Relaxed crystal structures

LiAlO2 (R-3m), relaxed in HSE06:
{"group": "R-3m", "cell": {"a": 2.792, "c": 14.166}, "sites": [["Li", "3a", 0, 0, 0], ["Al", "3b", 0, 0, 0.5], ["O", "6c", 0, 0, 0.2384]]}

Al2HfO5 (Cmcm), relaxed in HSE06:
{"group": "Cmcm", "cell": {"a": 3.636, "b": 9.507, "c": 10.224}, "sites": [["Hf", "4c", 0, 0.1878, 0.25], ["Al", "8f", 0, 0.1368, 0.5467], ["O", "4c", 0, 0.7765, 0.25], ["O", "8f", 0, 0.04, 0.1125], ["O", "8f", 0, 0.3095, 0.062]]}
